Relaxed structures: Pm-3m YMg(110) on Im-3m W(110)

2 cells of YMg(110) on 6 of W(110), with [1-10] along [1-1-1]; the film is strained by +1.7% and +1.7% in the plane and −0.6% along its normal. The learned potential PET-MAD placed the film on the substrate, for up to three pairs of terminations. DFT then relaxed up to 6 Å on each side of the interface, with the rest of the substrate held and the rest of the film rigid, and the same atoms of each slab alone.

The strained slab of Pm-3m YMg(110) alone (10 Mg and 10 Y atoms), relaxed in r2SCAN+rVV10:
20
Lattice="-5.4713 0 0 0 -7.7376 0 0 0 24" pbc="T T F"
Mg -5.353 -5.683 6.606
Mg -5.353 -1.814 6.608
Y -2.617 -7.617 6.837
Y -2.617 -3.749 6.836
Y -5.352 -7.617 9.268
Y -5.352 -3.749 9.268
Mg -2.616 -5.683 9.408
Mg -2.616 -1.814 9.407
Y -2.619 -7.617 12.009
Mg -5.354 -5.683 12.009
Y -2.619 -3.749 12.009
Mg -5.354 -1.814 12.009
Mg -2.611 -5.682 14.625
Mg -2.611 -1.813 14.625
Y -5.352 -7.617 14.698
Y -5.352 -3.748 14.698
Y -2.615 -7.617 17.185
Y -2.615 -3.748 17.185
Mg -5.35 -5.682 17.338
Mg -5.35 -1.813 17.338
